Relaxed surfaces of C3N2 (P21/c)

Miller indices refer to the conventional cell with roughly a = 7.2 Å, b = 6.3 Å, c = 9.6 Å, beta = 131.2°. A slab's termination, or an adsorbate's site, needn't be the most stable one. Unless it was free, the lattice is the bulk crystal's, which may come from another functional.

A (100) slab (24 C and 16 N atoms), relaxed in r2SCAN+D4:
40
Lattice="6.0496 0 0 0 9.4378 0 0 0 23.6674" pbc="T T F"
N 1.123 4.061 6.476
N 1.902 8.78 6.476
C 0.523 4.222 7.449
C 2.502 8.941 7.449
C 5.832 4.414 8.643
C 3.242 9.133 8.643
C 4.567 3.778 8.736
C 4.507 8.497 8.736
N 3.543 3.253 8.804
N 5.532 7.972 8.804
N 0.446 1.573 9.476
N 2.578 6.292 9.476
C 1.482 1.076 9.572
C 1.542 5.794 9.572
C 2.752 0.453 9.67
C 0.273 5.172 9.67
C 3.489 0.635 10.867
C 5.585 5.354 10.867
N 4.086 0.78 11.844
N 1.963 3.629 11.823
N 4.988 5.499 11.844
N 1.061 8.348 11.823
C 2.561 3.774 12.8
C 0.464 8.493 12.8
C 3.298 3.956 13.997
C 5.777 8.675 13.997
C 4.567 3.334 14.095
C 4.507 8.053 14.095
N 5.603 2.836 14.191
N 3.471 7.555 14.191
C 1.482 0.631 14.931
N 2.507 1.157 14.863
C 1.543 5.35 14.931
N 0.518 5.875 14.863
C 2.807 4.714 15.025
C 0.217 9.433 15.025
C 5.527 0.187 16.218
C 3.547 4.906 16.218
N 4.927 0.349 17.192
N 4.148 5.067 17.192

A (10-2) slab (36 C and 24 N atoms), relaxed in r2SCAN+D4:
60
Lattice="6.0496 0 0 0 10.6833 0 0 0 25.5127" pbc="T T F"
N 3.564 0.503 6.419
N 5.51 5.845 6.419
C 4.578 0.61 6.963
C 4.497 5.952 6.963
N 1.148 2.875 7.142
N 1.877 8.216 7.142
C 0.536 1.919 7.35
C 2.489 7.26 7.35
C 5.831 0.746 7.612
C 3.243 6.088 7.612
C 2.769 5.13 8.465
C 0.256 10.471 8.465
C 3.523 3.964 8.754
C 5.551 9.306 8.754
N 4.137 3.015 8.988
N 4.938 8.356 8.988
C 1.502 5.271 9.085
C 1.523 10.612 9.085
N 2.558 0.051 9.577
N 0.466 5.393 9.577
N 5.573 0.767 11.221
N 3.501 6.109 11.221
C 4.541 0.884 11.721
C 4.534 6.226 11.721
N 1.926 3.155 11.814
N 1.099 8.497 11.814
C 2.527 2.198 12.046
C 0.497 7.54 12.046
C 3.271 1.026 12.336
C 5.804 6.367 12.336
C 2.779 0.069 13.177
C 0.246 5.41 13.177
C 5.552 4.238 13.466
C 3.522 9.579 13.466
N 4.95 3.281 13.699
N 4.124 8.623 13.699
C 1.509 0.21 13.791
C 1.516 5.552 13.791
N 0.477 0.327 14.292
N 2.548 5.669 14.292
N 3.491 1.043 15.935
N 5.583 6.385 15.935
C 4.527 1.165 16.428
C 4.547 6.507 16.428
N 1.112 3.421 16.525
N 1.913 8.763 16.525
C 0.499 2.472 16.759
C 2.526 7.814 16.759
C 5.794 1.306 17.048
C 3.28 6.648 17.048
C 0.218 0.348 17.9
C 2.807 5.69 17.9
C 3.561 4.517 18.163
C 5.514 9.859 18.163
N 4.173 3.561 18.37
N 4.902 8.903 18.37
C 1.472 0.484 18.55
C 1.553 5.826 18.55
N 2.485 0.591 19.093
N 0.54 5.933 19.093

A (101) slab (48 C and 32 N atoms), relaxed in r2SCAN+D4:
80
Lattice="6.0496 0 0 0 14.8383 0 0 0 29.2835" pbc="T T F"
N 1.125 2.887 6.422
C 0.536 3.388 7.28
N 1.891 13.16 8.186
C 5.853 3.995 8.331
N 2.621 6.012 8.437
C 4.595 3.424 8.657
C 1.574 5.607 8.706
N 3.58 2.939 8.913
C 0.3 5.069 9.02
C 2.493 13.689 9.018
N 0.979 8.662 9.873
C 3.24 14.33 10.038
N 0.464 1.568 10.073
C 5.613 5.642 10.089
C 1.498 1.143 10.353
C 4.501 13.77 10.371
N 5.522 13.302 10.635
C 2.764 0.598 10.684
C 0.436 9.213 10.729
N 5.005 6.091 10.961
N 1.948 4.359 11.609
C 3.513 1.227 11.712
C 5.778 9.866 11.77
N 2.534 11.922 11.769
C 4.51 9.334 12.116
C 1.503 11.496 12.06
N 3.475 8.899 12.379
C 0.237 10.962 12.41
C 2.536 4.874 12.458
N 4.124 1.729 12.552
N 1.088 14.781 13.238
C 5.561 11.6 13.448
C 3.27 5.5 13.497
N 0.47 7.577 13.598
C 4.541 4.96 13.817
C 1.502 7.128 13.851
C 0.489 0.452 14.082
N 5.574 4.518 14.079
C 2.773 6.583 14.165
N 4.967 12.112 14.295
N 1.942 10.385 14.989
C 5.797 1.076 15.119
N 2.549 3.14 15.205
C 3.514 7.207 15.201
C 4.526 0.531 15.433
C 1.516 2.699 15.467
N 3.495 0.082 15.685
C 0.245 2.158 15.787
C 2.537 10.897 15.835
N 4.113 7.716 16.046
N 1.099 5.929 16.732
C 5.561 2.785 16.826
C 3.262 11.535 16.874
N 0.45 13.598 16.905
C 4.528 11.001 17.223
C 1.486 13.163 17.168
N 5.559 10.575 17.515
C 2.754 12.631 17.514
C 0.488 6.432 17.572
N 4.973 3.3 17.675
N 1.98 1.568 18.322
C 5.789 7.06 18.599
N 2.497 9.195 18.649
C 3.46 13.284 18.555
C 4.523 6.516 18.931
C 1.476 8.727 18.912
C 2.588 2.017 19.195
N 3.488 6.091 19.211
C 0.216 8.167 19.246
N 4.004 13.835 19.411
C 3.324 2.59 20.263
C 5.518 8.808 20.266
N 0.555 4.72 20.37
C 4.599 2.052 20.578
C 1.57 4.235 20.627
N 5.646 1.646 20.847
C 2.828 3.664 20.952
N 4.915 9.337 21.097
C 3.561 4.27 22.004
N 4.15 4.772 22.862

A (001) slab (24 C and 16 N atoms), relaxed in r2SCAN+D4:
40
Lattice="6.0496 0 0 0 6.9195 0 0 0 26.1002" pbc="T T F"
N 0.99 0.358 6.507
N 2.561 4.114 6.509
C 0.453 1.267 6.974
C 1.528 3.91 6.983
C 5.801 2.357 7.551
C 0.264 3.626 7.559
C 4.538 2.067 8.126
C 5.592 4.686 8.167
N 3.506 1.816 8.577
N 4.993 5.534 8.672
N 1.939 4.369 10.114
N 0.48 1.21 10.254
C 2.536 5.225 10.606
C 1.511 0.948 10.701
C 2.78 0.631 11.247
C 3.275 6.277 11.204
C 3.521 1.685 11.841
C 4.543 5.961 11.752
N 5.575 5.704 12.199
N 4.121 2.544 12.324
N 1.096 1.368 13.776
N 2.55 5.128 13.901
C 0.496 2.228 14.26
C 1.519 4.871 14.348
C 5.805 3.282 14.853
C 0.25 4.554 14.896
C 4.536 2.964 15.4
C 5.561 5.607 15.494
N 3.505 2.703 15.846
N 4.964 6.463 15.986
N 1.968 5.298 17.428
N 0.481 2.096 17.523
C 2.567 6.146 17.933
C 1.513 1.846 17.974
C 3.289 0.286 18.541
C 2.776 1.556 18.549
C 4.553 0.002 19.117
C 3.478 2.645 19.126
N 4.015 3.555 19.593
N 5.586 6.717 19.591

A (210) slab (60 C and 40 N atoms), relaxed in r2SCAN+D4 with the first 60 atoms held:
100
Lattice="9.4378 0 0 4.4092 13.2223 0 0 0 28.8627" pbc="T T F"
N 7.918 0.311 11.414
N 5.508 7.616 11.39
C 4.326 0.022 11.496
C 3.797 10.23 11.464
N 10.227 8.367 11.721
C 9.83 3.195 11.796
C 3.705 1.226 11.912
C 8.424 1.221 11.91
C 5.332 6.674 12.033
N 6.239 3.33 12.065
N 3.199 2.206 12.249
C 8.515 12.084 12.282
C 5.733 4.31 12.402
C 10.452 4.315 12.404
C 9.045 2.341 12.518
N 3.62 10.391 12.593
C 5.111 5.514 12.818
C 10.05 8.528 12.85
N 10.958 5.224 12.9
N 8.339 11.142 12.924
N 5.508 13.152 13.83
C 8.825 2.543 13.904
C 4.326 5.558 13.935
N 7.918 5.847 13.853
N 5.818 0.681 14.161
C 9.83 8.731 14.236
C 8.424 6.757 14.35
C 3.705 6.762 14.352
N 6.239 8.865 14.505
C 5.332 12.21 14.472
C 4.106 4.398 14.721
N 3.199 7.742 14.689
C 5.733 9.846 14.842
C 10.452 9.85 14.844
N 8.648 2.705 15.033
C 9.045 7.877 14.958
C 5.641 0.842 15.29
N 10.958 10.76 15.34
C 5.111 11.05 15.258
N 3.93 3.456 15.364
N 10.537 5.465 16.269
C 8.825 8.079 16.344
N 7.918 11.383 16.293
C 4.326 11.093 16.375
N 5.818 6.216 16.601
C 5.421 1.044 16.676
C 8.424 12.293 16.79
C 13.143 12.298 16.792
N 1.83 1.179 16.945
C 10.36 4.523 16.912
N 8.227 0.055 17.128
C 4.106 9.933 17.161
C 1.324 2.159 17.282
C 6.042 2.164 17.284
C 4.636 0.19 17.397
N 8.648 8.24 17.473
C 10.14 3.363 17.698
C 5.641 6.377 17.729
N 6.548 3.074 17.78
N 3.93 8.991 17.804
N 9.993 9.756 6.506
N 5.294 10.393 6.862
N 10.57 5.435 7.042
C 9.788 8.804 7.126
C 10.115 6.421 7.438
C 9.54 7.635 7.89
C 5.065 10.605 7.975
N 5.523 2.102 8.965
C 8.763 7.682 9.017
N 2.921 7.941 9.017
N 10.272 2.783 9.296
C 4.808 10.849 9.347
C 8.152 8.891 9.434
C 3.411 8.871 9.492
C 5.337 1.155 9.601
N 10.676 11.046 9.611
C 8.532 6.528 9.807
N 7.633 9.87 9.757
C 5.432 11.975 9.942
C 10.155 12.015 9.959
C 4.017 10.01 10.081
C 10.069 2.978 10.416
N 5.951 12.886 10.423
C 9.523 13.213 10.378
N 8.336 5.597 10.46
C 4.403 0.4 18.78
C 9.36 3.391 18.82
N 3.428 3.82 18.84
C 5.454 6.637 19.113
C 8.743 4.588 19.262
C 4.003 4.706 19.307
C 9.14 2.222 19.592
N 8.232 5.55 19.644
C 6.064 7.795 19.657
N 4.209 0.578 19.905
C 4.676 5.815 19.882
N 6.522 8.761 20.093
N 8.954 1.273 20.224
C 4.478 6.05 21.265
N 4.303 6.223 22.394

A (11-2) slab (36 C and 24 N atoms), relaxed in r2SCAN+D4 with the first 27 atoms held:
60
Lattice="9.1911 0 0 -3.3002 8.9124 0 0 0 26.5093" pbc="T T F"
C 4.933 3.22 11.031
C 2.577 3.798 10.964
C -1.317 7.679 11.034
C 7.753 0.217 11.256
C 3.859 4.098 11.327
C 1.504 4.676 11.259
N 0.632 5.391 11.499
C 4.164 5.302 12.012
N -1.804 7.861 12.063
C 7.155 0.444 12.521
N 4.413 6.283 12.565
C 2.57 8.8 12.75
N 1.527 8.344 12.937
N 0.928 2.184 13.07
C -0.115 1.727 13.257
N 7.232 4.245 13.442
C 7.791 1.171 13.486
N 4.259 2.666 13.944
C -1.709 5.226 13.995
N 1.823 5.136 14.508
C 0.951 5.852 14.748
C -1.405 6.43 14.681
C 7.193 1.398 14.751
C 3.771 2.849 14.973
C -0.122 6.73 15.043
C -2.478 7.308 14.976
N 5.841 8.023 15.216
N -0.399 6.339 6.472
C -0.861 6.541 7.512
C -1.429 6.771 8.79
C 6.481 6.216 9.045
N 5.458 5.721 9.245
N 1.651 8.316 9.397
C 0.567 7.944 9.539
N 2.08 1.609 9.708
C -0.747 7.459 9.757
N 8.27 0.024 10.242
C 2.288 2.591 10.277
N 5.813 2.517 10.783
C 0.18 7.943 15.714
N 6.7 1.58 15.778
C 3.184 3.092 16.24
N 3.723 0.021 16.253
C 1.889 2.564 16.477
N 0.833 2.138 16.66
N 6.168 4.802 16.715
C 5.123 4.362 16.931
N 3.214 6.934 17.07
C 3.832 3.831 17.189
C 3.502 7.891 17.648
N -2.123 7.761 18.236
C 7.125 0.154 18.372
C 3.238 4.134 18.439
C -3.007 8.47 18.461
C 6.059 1.034 18.691
C 8.408 0.434 18.758
N 5.191 1.746 18.957
C -0.486 1.615 19.485
N 2.76 4.422 19.45
N -0.253 2.571 20.089

A (110) slab (36 C and 24 N atoms), relaxed in r2SCAN+D4 with the first 28 atoms held:
60
Lattice="9.1911 0 0 4.6636 8.2809 0 0 0 27.6606" pbc="T T F"
C 3.226 3.272 11.128
C 10.149 7.41 11.131
N 9.491 1.416 11.163
C 1.343 1.785 11.491
N 6.687 5.261 11.706
C 2.627 2.237 11.889
N 9.278 7.511 11.88
C 12.809 7.011 12.025
C 6.936 5.197 12.831
C 3.264 1.69 12.967
N 10.468 4.697 12.976
N 13.059 6.946 13.15
C 4.548 2.141 13.365
C 2.665 0.655 13.728
N 5.591 2.51 13.693
C 9.596 4.797 13.725
C 7.241 5.112 14.213
N 6.841 8.092 14.346
N 8.922 1.938 14.511
C 8.523 4.919 14.643
C 8.435 1.095 15.128
C 6.168 5.233 15.132
N 10.173 7.52 15.164
C 11.216 7.889 15.491
N 2.705 3.084 15.706
C 7.836 0.06 15.889
N 5.296 5.334 15.88
C 8.827 4.834 16.025
N 7.68 6.205 6.351
C 7.183 5.414 7.03
N 4.214 3.627 7.191
C 5.275 3.981 7.479
N 10.706 7.611 7.711
C 6.576 4.419 7.838
C 10.931 7.451 8.833
C 7.223 3.889 8.922
N 5.275 6.936 8.988
C 8.509 4.344 9.311
N 9.554 4.707 9.642
C 6.633 2.859 9.696
C 4.392 7.01 9.727
C 11.224 7.301 10.211
N 6.161 2.004 10.311
N 3.719 4.115 10.514
C 12.505 7.102 10.643
C 2.854 3.012 16.849
C 13.147 7.783 16.956
N 9.087 4.758 17.148
N 6.335 2.35 17.177
C 5.257 8.206 17.332
N 1.652 0.256 17.649
C 12.55 6.76 17.734
C 5.43 2.519 17.874
C 3.064 2.905 18.249
N 12.082 5.93 18.385
C 4.321 2.684 18.744
C 1.937 2.98 19.105
N 10.207 2.99 19.801
C 4.564 2.572 20.136
N 4.78 2.477 21.267

A (012) slab (48 C and 32 N atoms), relaxed in r2SCAN+D4 with the first 24 atoms held:
80
Lattice="6.9195 0 0 0.9055 14.1172 0 0 0 26.6647" pbc="T T F"
C 6.133 11.641 10.999
C 1.543 11.744 11.663
C 7.188 11.305 11.885
C 2.598 11.408 12.549
N 2.113 8.022 12.744
N 2.705 4.559 12.854
N 1.362 0.37 12.97
C 2.96 3.444 13.004
C 6.872 10.498 13.007
C 2.22 1.135 13.072
C 3.275 2.075 13.191
N 3.456 11.139 13.272
N 5.274 6.725 13.393
C 4.55 1.673 13.474
C 5.605 2.613 13.593
C 4.865 0.303 13.66
N 6.463 3.377 13.694
C 1.858 7.366 13.658
N 6.026 13.306 13.811
N 6.617 9.843 13.921
C 6.133 6.456 14.116
C 1.543 6.559 14.78
C 7.188 6.121 15.002
C 2.598 6.223 15.666
N 1.838 0.706 6.586
N 1.071 4.379 6.571
N 1.239 10.751 6.727
C 2.158 11.44 6.843
C 2.984 13.708 6.761
C 3.257 12.33 6.961
N 4.271 2.972 7.291
C 4.52 11.89 7.252
C 0.881 3.638 7.436
C 4.797 10.513 7.445
C 5.585 12.821 7.374
N 6.435 13.596 7.465
N 4.998 9.387 7.602
C 5.18 2.664 7.935
C 0.615 2.77 8.524
C 6.271 2.305 8.765
C 1.68 2.444 9.405
N 2.132 13.192 9.622
N 2.639 9.756 9.747
C 5.982 1.494 9.891
N 1.293 5.599 9.85
C 2.906 8.644 9.902
C 2.17 6.341 9.954
N 2.529 2.192 10.145
C 3.231 7.276 10.072
C 4.51 6.877 10.345
N 5.264 11.893 10.282
C 4.837 5.508 10.505
C 5.558 7.822 10.489
C 1.864 12.547 10.54
N 5.11 4.393 10.623
N 6.416 8.583 10.615
N 5.731 0.853 10.817
N 2.169 2.926 15.783
N 3.62 13.535 16.045
C 6.885 5.301 16.121
N 2.306 9.349 16.075
C 3.9 12.419 16.138
C 3.171 10.108 16.163
C 4.225 11.049 16.291
N 3.474 5.963 16.372
N 5.356 1.504 16.48
C 5.498 10.642 16.582
C 1.91 2.319 16.729
C 6.562 11.57 16.724
C 5.805 9.273 16.783
N 7.441 12.304 16.869
N 6.673 4.618 17.027
N 6.063 8.164 16.972
C 6.219 1.324 17.225
C 1.62 1.559 17.888
C 0.363 1.076 18.131
C 2.711 1.277 18.749
C 0.098 0.261 19.261
N 3.628 1.051 19.414
N 7.726 13.694 20.17

A (011) slab (36 C and 24 N atoms), relaxed in r2SCAN+D4:
60
Lattice="6.9195 0 0 0.9055 9.4605 0 0 0 27.4847" pbc="T T F"
N 1.036 3.215 6.578
C 0.854 2.752 7.619
N 4.24 2.087 7.697
N 2.674 9.155 7.719
C 2.925 8.161 8.247
C 5.154 1.976 8.395
C 0.594 2.235 8.913
C 3.228 6.933 8.888
N 6.424 8.299 8.892
C 2.153 6.035 9.116
C 5.564 7.55 9.066
C 6.251 1.867 9.286
N 1.265 5.32 9.29
C 4.504 6.63 9.276
C 1.663 2.165 9.844
C 4.816 5.397 9.899
N 5.077 4.386 10.391
C 5.972 1.412 10.6
N 2.516 2.121 10.62
N 2.128 8.437 11.18
N 5.732 1.061 11.672
N 5.283 7.414 12.184
C 1.867 8.109 12.254
N 2.709 5.182 12.42
C 2.959 4.176 12.925
C 6.138 7.39 12.959
C 3.274 2.942 13.547
N 6.46 4.333 13.563
C 1.544 7.7 13.572
C 5.606 3.576 13.731
C 2.219 2.016 13.754
N 1.365 1.259 13.921
C 4.551 2.65 13.937
C 7.187 7.353 13.913
C 2.593 7.663 14.525
C 4.865 1.416 14.56
N 5.116 0.41 15.065
C 6.864 6.943 15.231
N 3.447 7.638 15.3
N 2.093 4.531 15.813
N 6.603 6.615 16.305
N 5.309 3.471 16.864
C 1.853 4.18 16.885
N 2.748 1.206 17.094
C 3.009 0.195 17.586
C 6.162 3.427 17.641
N 6.56 0.272 18.194
C 1.574 3.725 18.199
C 4.226 8.422 18.209
C 3.167 7.503 18.418
C 6.577 9.017 18.369
C 7.231 3.357 18.572
N 2.306 6.754 18.593
C 5.503 8.12 18.597
C 2.671 3.616 19.09
C 5.805 6.892 19.237
N 3.584 3.505 19.788
N 6.057 5.897 19.766
C 6.971 2.84 19.865
N 6.789 2.377 20.907
